Relaxed structures from a DFT study of interstitial Cl in amorphous InGaZnO4 of low density (5.24 g/cm³)

They can include metastable forms and reference structures, such as a clean host or a free molecule. Learned potentials proposed many of the starting structures, and made any amorphous part.

A periodic cell (ClGa24In24O96Zn24, charge -1), relaxed in r2SCAN:
169
Lattice="13.4749 0 0 0 13.4749 0 0 0 13.4749" pbc="T T T"
O 8.322 3.598 0.086
In 7.109 5.431 0.164
O 9.515 12.171 0.244
O 2.819 5.527 0.313
O 5.544 7.218 0.414
O 10.876 1.385 0.472
Zn 12.045 5.969 0.521
O 1.296 8.861 0.516
O 13.338 0.15 0.75
Zn 10.402 8.902 0.866
O 2.854 0.474 1.022
O 11.639 4.067 0.95
In 1.413 6.913 1.131
O 10.713 7.045 1.339
O 8.652 9.545 1.32
Zn 0.241 10.18 1.394
In 9.68 2.858 1.517
O 1.447 3.756 1.742
Ga 1.285 13.14 1.758
Zn 11.824 0.672 2.008
O 7.692 5.943 2.034
O 12.004 9.523 1.989
Zn 8.985 12.835 1.986
O 13.208 6.274 2.249
Zn 5.097 6.929 2.229
O 1.437 11.392 2.225
O 5.208 4.979 2.45
O 7.312 11.739 2.416
Zn 9.537 5.961 2.455
O 9.165 1.112 2.58
In 13.064 3.978 2.587
O 2.937 6.84 2.554
In 3.22 4.483 2.691
Ga 3.428 0.934 2.804
Ga 8.373 10.289 2.936
O 9.585 4.07 3.178
O 12.082 2.123 3.305
In 11.826 7.661 3.291
O 12.495 12.781 3.291
O 1.793 0.306 3.425
O 3.676 2.59 3.478
In 7.024 4.651 3.529
O 9.698 11.53 3.488
O 4.913 0.168 3.588
In 11.737 10.905 3.616
Ga 6.211 12.376 3.699
O 6.78 2.697 3.899
O 10.136 6.755 4.071
O 5.018 7.515 4.108
Zn 8.261 1.559 4.203
Ga 3.208 7.105 4.343
In 1.397 11.864 4.34
O 8.053 9.263 4.434
O 5.538 10.824 4.45
O 0.173 10.179 4.486
Zn 5.175 2.032 4.594
O 13.005 4.293 4.628
O 11.073 9.267 4.584
O 2.863 5.312 4.731
In 10.893 3.343 4.781
In 12.431 0.512 5.011
O 7.47 13.173 4.961
O 7.7 5.668 5.23
O 12.964 7.303 5.154
In 6.178 8.779 5.215
O 2.289 8.248 5.383
Zn 9.233 12.172 5.35
O 9.33 2.281 5.589
Ga 0.505 8.761 5.569
Ga 9.573 9.199 5.577
Ga 9.458 6.165 5.719
Ga 12.581 5.661 5.846
O 2.86 11.737 5.834
O 0.468 12.912 5.947
O 10.774 13.11 5.935
Ga 4.556 11.177 5.951
O 10.859 5.031 6.082
O 12.147 2.126 6.264
Zn 0.284 3.14 6.322
Ga 3.142 4.552 6.352
O 5.442 1.437 6.47
O 4.967 4.309 6.522
Ga 6.723 0.127 6.635
O 9.691 7.768 6.648
O 4.641 9.462 6.603
O 2.234 2.942 6.669
O 9.316 10.675 6.661
O 6.755 7.78 7.041
O 5.741 12.09 7.049
In 10.088 1.191 7.148
In 6.681 5.546 7.066
O 0.034 4.882 7.201
Zn 2.844 8.771 7.175
O 0.895 9.243 7.344
In 1.829 12.619 7.462
Ga 5.532 2.869 7.626
O 8.146 0.355 7.731
O 7.202 3.481 7.815
O 2.673 5.585 7.839
O 8.715 5.685 7.834
Zn 8.551 7.601 8.179
Zn 5.544 8.674 8.24
Ga 2.582 2.396 8.435
Zn 9.991 10.783 8.41
O 10.138 2.847 8.546
Ga 8.752 4.041 8.655
Ga 1.043 5.088 8.696
O 3.497 11.679 8.721
O 2.184 0.673 8.81
O 3.654 8.269 8.835
Ga 5.317 11.818 8.842
O 4.304 2.839 9.009
O 5.952 5.957 9.036
O 10.352 0.146 9.128
In 0.095 9.847 9.072
O 0.642 11.875 9.176
In 3.96 6.275 9.333
O 1.385 3.405 9.41
O 5.951 10.153 9.428
O 11.648 10.657 9.444
Zn 12.249 12.787 9.521
Ga 8.306 13.227 9.503
O 12.667 1.224 9.673
O 0.372 6.42 9.675
O 8.683 8.655 9.711
O 6.375 13.009 9.698
Ga 10.961 1.833 9.834
O 8.766 11.444 9.763
Ga 7.613 10.099 10.214
O 8.327 4.312 10.415
In 2.479 12.48 10.38
Zn 0.57 2.087 10.607
Zn 6.997 5.743 10.645
Zn 3.727 9.133 10.632
O 3.311 5.142 10.909
O 0.002 8.953 11.001
In 4.575 3.422 11.144
O 8.414 0.601 11.188
O 5.042 7.851 11.179
Ga 0.674 7.043 11.295
O 2.604 10.538 11.292
Zn 5.875 0.264 11.424
O 3.923 0.036 11.484
O 6.136 2.16 11.509
O 10.462 2.282 11.536
Zn 9.1 8.148 11.602
In 11.798 10.364 11.6
O 11.788 12.58 11.629
In 8.144 2.703 11.675
O 2.309 7.813 11.727
O 1.289 0.212 11.776
O 7.597 9.698 12.016
O 5.75 4.971 12.113
O 7.861 6.787 12.108
O 0.085 3.009 12.203
Ga 1.435 9.535 12.282
In 10.065 0.169 12.407
O 3.041 2.68 12.409
O 10.593 8.994 12.403
In 4.093 6.459 12.457
Zn 6.433 8.253 12.508
Ga 13.37 12.806 12.605
Ga 2.892 0.889 12.697
O 0.163 6.137 12.841
O 0.067 10.948 12.824
Zn 11.831 2.817 12.896
In 1.57 4.055 13.076
Cl 6.187 12.326 13.221
Zn 8.066 10.914 13.46

A periodic cell (ClGa24In24O96Zn24, charge -1), relaxed in HSE06:
169
Lattice="13.4749 0 0 0 13.4749 0 0 0 13.4749" pbc="T T T"
O 8.37 3.59 0.054
In 7.151 5.415 0.144
O 9.476 12.202 0.235
O 2.763 5.56 0.266
O 5.54 7.193 0.408
O 10.92 1.369 0.49
Zn 11.998 5.981 0.51
O 1.338 8.849 0.492
O 13.401 0.084 0.76
O 11.681 4.065 0.894
Zn 10.402 8.902 0.862
O 2.89 0.439 1.021
In 1.356 6.903 1.111
O 8.659 9.563 1.324
O 10.669 7.043 1.353
Zn 0.267 10.142 1.381
In 9.703 2.85 1.497
O 1.42 3.791 1.773
Ga 1.351 13.068 1.756
Zn 11.941 0.68 2.001
O 7.693 5.783 2.039
O 12.022 9.513 1.987
Zn 8.946 12.866 1.977
O 13.166 6.283 2.247
Zn 4.953 6.96 2.183
O 1.45 11.336 2.266
O 7.302 11.743 2.43
O 9.027 1.166 2.518
O 5.084 5.028 2.51
Zn 9.527 5.911 2.49
In 13.006 3.993 2.577
O 2.856 6.838 2.562
Ga 3.444 0.919 2.801
In 3.139 4.468 2.788
Ga 8.378 10.307 2.934
O 9.864 4.057 3.13
O 12.154 2.091 3.322
In 11.781 7.651 3.284
O 12.509 12.761 3.322
O 1.832 0.256 3.414
O 3.661 2.574 3.485
O 9.703 11.552 3.47
O 4.942 0.188 3.578
In 6.831 4.738 3.59
In 11.735 10.896 3.593
Ga 6.22 12.383 3.717
O 6.756 2.784 3.966
O 10.078 6.792 4.074
O 4.974 7.562 4.076
Zn 8.244 1.636 4.187
Ga 3.175 7.129 4.337
O 8.024 9.293 4.433
In 1.379 11.861 4.368
O 11.03 9.27 4.531
O 5.522 10.847 4.466
Zn 5.172 2.012 4.599
O 13.033 4.306 4.615
O 0.134 10.21 4.552
In 10.951 3.325 4.804
O 2.857 5.341 4.775
In 12.433 0.503 5.026
O 7.471 13.192 4.971
O 12.932 7.317 5.143
O 7.684 5.666 5.24
In 6.151 8.794 5.194
Zn 9.248 12.184 5.331
O 2.258 8.256 5.384
O 9.365 2.276 5.567
Ga 0.477 8.762 5.581
Ga 9.557 9.194 5.555
Ga 9.455 6.164 5.716
Ga 12.591 5.667 5.832
O 2.85 11.745 5.852
Ga 4.545 11.188 5.968
O 0.492 12.951 5.958
O 10.776 13.13 5.952
O 10.871 5.044 6.058
O 12.178 2.13 6.256
Zn 0.313 3.156 6.3
Ga 3.146 4.581 6.393
O 5.454 1.451 6.486
Ga 6.726 0.133 6.642
O 4.969 4.349 6.557
O 9.685 7.774 6.635
O 4.626 9.467 6.59
O 9.346 10.68 6.632
O 2.263 2.96 6.681
O 6.744 7.788 7.008
In 10.065 1.194 7.145
In 6.697 5.562 7.086
O 5.731 12.108 7.056
O 0.062 4.899 7.176
Zn 2.831 8.758 7.177
O 0.87 9.19 7.367
In 1.844 12.652 7.467
Ga 5.54 2.888 7.627
O 8.136 0.371 7.749
O 7.205 3.503 7.821
O 8.731 5.685 7.83
O 2.671 5.602 7.877
Zn 8.56 7.608 8.164
Zn 5.545 8.685 8.218
Ga 2.605 2.405 8.442
Zn 10.007 10.83 8.381
O 10.135 2.837 8.544
Ga 8.762 4.043 8.652
Ga 1.029 5.095 8.697
O 3.514 11.701 8.727
O 2.201 0.685 8.814
O 3.673 8.246 8.821
Ga 5.331 11.819 8.85
O 4.324 2.84 9.019
O 5.98 5.989 9.042
O 10.358 0.144 9.112
In 0.085 9.875 9.054
O 0.661 11.88 9.157
In 3.991 6.267 9.341
O 1.396 3.413 9.395
O 5.973 10.154 9.406
O 11.657 10.681 9.438
Zn 12.262 12.794 9.526
Ga 8.309 13.223 9.513
O 12.664 1.227 9.686
O 0.285 6.355 9.705
O 8.669 8.633 9.715
O 8.764 11.437 9.736
O 6.39 12.993 9.722
Ga 10.956 1.82 9.827
Ga 7.623 10.091 10.204
O 8.335 4.287 10.412
In 2.493 12.468 10.38
Zn 0.563 2.121 10.584
Zn 3.696 9.097 10.62
Zn 7.011 5.722 10.654
O 3.372 5.117 10.899
O 13.464 8.969 10.963
O 8.455 0.601 11.19
In 4.6 3.399 11.165
O 5.018 7.831 11.193
Ga 0.629 7.044 11.283
O 2.601 10.529 11.281
Zn 5.878 0.247 11.443
O 3.928 0.026 11.479
O 6.155 2.144 11.522
O 10.488 2.261 11.536
Zn 9.103 8.151 11.594
In 11.807 10.354 11.584
O 11.799 12.566 11.646
In 8.157 2.685 11.671
O 2.277 7.802 11.665
O 1.312 0.17 11.787
O 7.593 9.692 12.004
O 5.772 4.949 12.131
O 7.87 6.78 12.119
O 0.137 2.987 12.22
Ga 1.432 9.516 12.255
In 10.093 0.173 12.425
O 3.081 2.658 12.447
O 10.594 9.013 12.396
In 4.098 6.431 12.451
Zn 6.425 8.24 12.496
Ga 13.391 12.771 12.604
Ga 2.903 0.863 12.698
O 0.1 6.208 12.842
O 0.066 10.917 12.812
Zn 11.855 2.815 12.872
In 1.605 4.002 13.124
Cl 6.136 12.276 13.234
Zn 8.054 10.914 13.455
